Relaxed structures from a DFT study of Cu on Zn's site next to interstitial H in ZnO (P63mc)

They can include metastable forms, forms that only their symmetry keeps from distorting, and reference structures, such as a clean host or a free molecule. Many lattices were held, and may come from another functional. Learned potentials proposed many of the starting structures, and made any amorphous part.

A supercell with the defect (1 Cu, 1 H, 36 O and 35 Zn atoms, charge +1, net moment 1 μB), relaxed in r2SCAN:
73
Lattice="1.6177 -8.4059 -5.2115 -1.6177 8.4059 -5.2115 9.7063 0 -5.2115" pbc="T T T"
O 8.087 -0.932 -13.668
Zn 9.696 -1.88 -13.054
Zn 8.09 0.929 -13.038
O 8.06 -4.691 -11.052
O 9.666 -1.904 -11.075
O 6.466 -1.821 -11.064
O 4.834 0.941 -11.058
O 8.05 0.937 -11.064
O 8.094 6.539 -11.062
O 6.469 3.732 -11.045
Zn 1.614 -0.92 -10.459
Zn 9.687 -3.763 -10.426
Zn 6.525 -3.634 -10.403
Zn 4.84 -0.923 -10.418
Zn 8.09 -0.918 -10.426
Zn 3.244 1.877 -10.399
Zn 6.442 1.87 -10.416
Zn 4.857 4.664 -10.414
Zn 8.076 4.682 -10.43
O 9.7 -3.731 -8.453
O 1.611 -0.949 -8.473
O 8.091 -0.933 -8.455
O -0.009 1.873 -8.474
O 8.081 4.656 -8.455
O 8.092 -6.532 -8.443
O 3.231 -3.739 -8.432
O 6.475 -3.726 -8.44
O 4.851 -0.933 -8.437
O 3.237 1.869 -8.403
O 6.47 1.858 -8.435
O 1.614 4.67 -8.446
O 4.842 4.666 -8.433
Zn 1.597 0.918 -7.931
Zn 6.488 -7.483 -7.811
Zn 1.609 -4.663 -7.809
Zn 8.09 -4.665 -7.806
Zn 4.855 -4.646 -7.809
Zn 3.23 -1.867 -7.826
Zn 6.476 -1.858 -7.806
Zn 9.702 -1.866 -7.82
Zn 4.864 0.919 -7.813
Zn 8.101 0.928 -7.83
Zn -0.011 3.738 -7.836
Zn 6.465 3.731 -7.824
Zn 3.222 3.753 -7.814
Zn 1.618 6.534 -7.805
Zn 4.857 6.542 -7.826
O 3.274 -7.456 -5.892
O 1.41 0.809 -5.901
O 8.141 0.915 -5.859
O -0.005 3.745 -5.857
O 1.613 -4.666 -5.838
O 4.857 -4.678 -5.843
O 3.234 -1.879 -5.847
O 6.476 -1.881 -5.834
O 4.939 0.877 -5.803
O 3.23 3.836 -5.805
O 1.615 6.546 -5.837
H 2.192 1.25 -5.528
Zn 1.654 -6.537 -5.245
Zn 3.239 -3.752 -5.214
Zn 1.583 -1.092 -5.186
Zn 4.853 -0.991 -5.184
Zn 8.094 -0.947 -5.218
Zn -0.134 1.931 -5.186
Zn 6.589 1.859 -5.193
Cu 3.847 2.22 -5.157
Zn 1.57 4.699 -5.184
O 3.288 1.9 -3.357
O 1.625 -0.927 -3.24
O 4.846 -0.935 -3.223
O 0.018 1.874 -3.241
Zn 1.655 0.952 -2.664

A supercell with the defect (1 Cu, 1 H, 36 O and 35 Zn atoms, charge +1, net moment 1 μB), relaxed in HSE06:
73
Lattice="1.6177 -8.4059 -5.2115 -1.6177 8.4059 -5.2115 9.7063 0 -5.2115" pbc="T T T"
O 8.09 -0.931 -13.669
Zn 9.697 -1.881 -13.056
Zn 8.089 0.929 -13.041
O 8.05 -4.697 -11.051
O 9.663 -1.91 -11.075
O 6.468 -1.813 -11.068
O 4.831 0.945 -11.059
O 8.05 0.939 -11.066
O 8.098 6.538 -11.061
O 6.468 3.734 -11.048
Zn 1.616 -0.922 -10.454
Zn 9.682 -3.77 -10.429
Zn 6.526 -3.621 -10.406
Zn 4.84 -0.921 -10.423
Zn 8.091 -0.916 -10.428
Zn 3.243 1.88 -10.399
Zn 6.44 1.873 -10.422
Zn 4.857 4.667 -10.421
Zn 8.077 4.681 -10.432
O 9.7 -3.733 -8.455
O 1.613 -0.942 -8.467
O 8.094 -0.934 -8.455
O -0.005 1.871 -8.467
O 8.081 4.656 -8.455
O 8.09 -6.533 -8.448
O 3.228 -3.737 -8.431
O 6.474 -3.726 -8.443
O 4.851 -0.932 -8.441
O 3.237 1.872 -8.399
O 6.472 1.859 -8.439
O 1.614 4.671 -8.448
O 4.844 4.669 -8.438
Zn 1.603 0.923 -7.919
Zn 6.487 -7.483 -7.814
Zn 1.608 -4.664 -7.81
Zn 8.089 -4.666 -7.811
Zn 4.852 -4.645 -7.814
Zn 3.232 -1.865 -7.828
Zn 6.477 -1.856 -7.809
Zn 9.703 -1.868 -7.819
Zn 4.867 0.919 -7.818
Zn 8.102 0.928 -7.833
Zn -0.009 3.739 -7.838
Zn 6.463 3.731 -7.827
Zn 3.224 3.759 -7.817
Zn 1.619 6.533 -7.806
Zn 4.858 6.545 -7.833
O 3.274 -7.458 -5.886
O 1.412 0.805 -5.886
O 8.147 0.914 -5.861
O -0.003 3.744 -5.856
O 1.611 -4.668 -5.837
O 4.856 -4.677 -5.846
O 3.233 -1.877 -5.846
O 6.475 -1.875 -5.835
O 4.938 0.886 -5.804
O 3.237 3.835 -5.802
O 1.615 6.545 -5.837
H 2.164 1.219 -5.452
Zn 1.657 -6.538 -5.241
Zn 3.239 -3.752 -5.218
Zn 1.579 -1.105 -5.186
Zn 4.852 -0.985 -5.187
Zn 8.097 -0.948 -5.22
Zn -0.139 1.931 -5.188
Zn 6.598 1.852 -5.198
Cu 3.85 2.225 -5.155
Zn 1.573 4.697 -5.185
O 3.285 1.899 -3.371
O 1.625 -0.929 -3.242
O 4.845 -0.935 -3.224
O 0.019 1.874 -3.243
Zn 1.651 0.949 -2.659

A supercell with the defect (1 Cu, 1 H, 36 O and 35 Zn atoms, charge +1, net moment 1 μB), relaxed in PBEsol:
73
Lattice="1.6177 -8.4059 -5.2115 -1.6177 8.4059 -5.2115 9.7063 0 -5.2115" pbc="T T T"
O 8.086 -0.934 -13.666
Zn 9.696 -1.882 -13.051
Zn 8.089 0.927 -13.037
O 8.068 -4.686 -11.054
O 9.667 -1.902 -11.074
O 6.466 -1.826 -11.06
O 4.835 0.939 -11.06
O 8.049 0.934 -11.064
O 8.091 6.54 -11.061
O 6.469 3.731 -11.044
Zn 1.611 -0.919 -10.456
Zn 9.692 -3.76 -10.423
Zn 6.526 -3.643 -10.4
Zn 4.841 -0.925 -10.415
Zn 8.089 -0.922 -10.424
Zn 3.242 1.875 -10.405
Zn 6.442 1.87 -10.415
Zn 4.858 4.663 -10.415
Zn 8.077 4.682 -10.43
O 9.701 -3.731 -8.452
O 1.611 -0.95 -8.473
O 8.091 -0.932 -8.453
O -0.01 1.872 -8.474
O 8.083 4.656 -8.456
O 8.093 -6.532 -8.442
O 3.233 -3.74 -8.434
O 6.476 -3.723 -8.437
O 4.85 -0.931 -8.435
O 3.234 1.867 -8.412
O 6.467 1.858 -8.434
O 1.615 4.669 -8.446
O 4.843 4.665 -8.433
Zn 1.596 0.918 -7.926
Zn 6.486 -7.481 -7.813
Zn 1.611 -4.663 -7.81
Zn 4.857 -4.653 -7.815
Zn 8.09 -4.666 -7.806
Zn 3.231 -1.867 -7.826
Zn 6.477 -1.855 -7.805
Zn 9.702 -1.867 -7.818
Zn 4.858 0.923 -7.809
Zn 8.1 0.93 -7.828
Zn -0.009 3.737 -7.835
Zn 3.223 3.748 -7.818
Zn 6.467 3.732 -7.823
Zn 1.618 6.533 -7.803
Zn 4.856 6.541 -7.822
O 3.269 -7.457 -5.896
O 1.413 0.81 -5.901
O 8.134 0.918 -5.857
O -0.005 3.745 -5.856
O 1.616 -4.666 -5.839
O 4.858 -4.678 -5.848
O 3.234 -1.88 -5.847
O 6.475 -1.88 -5.833
O 4.936 0.873 -5.801
O 3.227 3.844 -5.812
O 1.613 6.549 -5.835
H 2.21 1.264 -5.529
Zn 1.651 -6.537 -5.244
Zn 3.241 -3.752 -5.213
Zn 1.585 -1.086 -5.187
Zn 4.852 -0.992 -5.182
Zn 8.091 -0.944 -5.215
Zn -0.132 1.926 -5.189
Zn 6.579 1.863 -5.192
Cu 3.846 2.228 -5.171
Zn 1.569 4.701 -5.185
O 3.286 1.895 -3.358
O 1.625 -0.93 -3.24
O 4.846 -0.937 -3.221
O 0.017 1.874 -3.242
Zn 1.654 0.949 -2.667

A supercell with the defect (1 Cu, 1 H, 36 O and 35 Zn atoms, charge +1, net moment 1 μB), relaxed in RPBE:
73
Lattice="1.6177 -8.4059 -5.2115 -1.6177 8.4059 -5.2115 9.7063 0 -5.2115" pbc="T T T"
O 8.085 -0.931 -13.67
Zn 9.697 -1.877 -13.058
Zn 8.094 0.929 -13.039
O 8.048 -4.695 -11.059
O 9.664 -1.903 -11.079
O 6.466 -1.815 -11.067
O 4.831 0.946 -11.073
O 8.059 0.935 -11.066
O 8.095 6.541 -11.055
O 6.469 3.729 -11.047
Zn 9.674 -3.764 -10.428
Zn 6.518 -3.631 -10.403
Zn 1.608 -0.906 -10.446
Zn 4.838 -0.918 -10.427
Zn 8.091 -0.918 -10.422
Zn 3.247 1.877 -10.388
Zn 6.444 1.865 -10.424
Zn 4.853 4.656 -10.422
Zn 8.075 4.681 -10.432
O 9.693 -3.731 -8.455
O 1.612 -0.934 -8.46
O 8.089 -0.935 -8.452
O 0.005 1.867 -8.46
O 1.611 4.672 -8.454
O 8.081 4.657 -8.455
O 8.092 -6.535 -8.443
O 3.225 -3.743 -8.423
O 6.467 -3.73 -8.439
O 4.85 -0.934 -8.446
O 3.25 1.875 -8.397
O 6.476 1.857 -8.442
O 4.84 4.668 -8.44
Zn 1.619 0.931 -7.885
Zn 6.47 -7.472 -7.831
Zn 1.602 -4.665 -7.798
Zn 4.849 -4.673 -7.829
Zn 8.084 -4.668 -7.809
Zn 3.231 -1.865 -7.831
Zn 6.472 -1.86 -7.809
Zn 9.701 -1.868 -7.814
Zn 4.874 0.916 -7.81
Zn 8.106 0.929 -7.831
Zn -0.014 3.739 -7.844
Zn 6.462 3.731 -7.831
Zn 3.219 3.761 -7.814
Zn 1.611 6.53 -7.795
Zn 4.856 6.544 -7.83
O 3.281 -7.451 -5.899
O 4.855 -4.686 -5.859
O 3.231 -1.881 -5.852
O 1.449 0.825 -5.858
O 8.151 0.914 -5.859
O -0.008 3.747 -5.865
O 1.605 -4.669 -5.827
O 6.473 -1.886 -5.836
O 4.955 0.851 -5.809
O 3.211 3.861 -5.813
O 1.605 6.551 -5.827
H 2.218 1.254 -5.431
Zn 1.665 -6.541 -5.233
Zn 3.24 -3.755 -5.223
Zn 1.584 -1.096 -5.182
Zn 4.847 -1.007 -5.175
Zn 8.088 -0.949 -5.22
Zn -0.125 1.934 -5.185
Zn 6.593 1.854 -5.194
Cu 3.867 2.233 -5.228
Zn 1.552 4.704 -5.173
O 3.272 1.888 -3.41
O 1.621 -0.929 -3.235
O 4.838 -0.937 -3.215
O 0.022 1.876 -3.237
Zn 1.659 0.95 -2.669
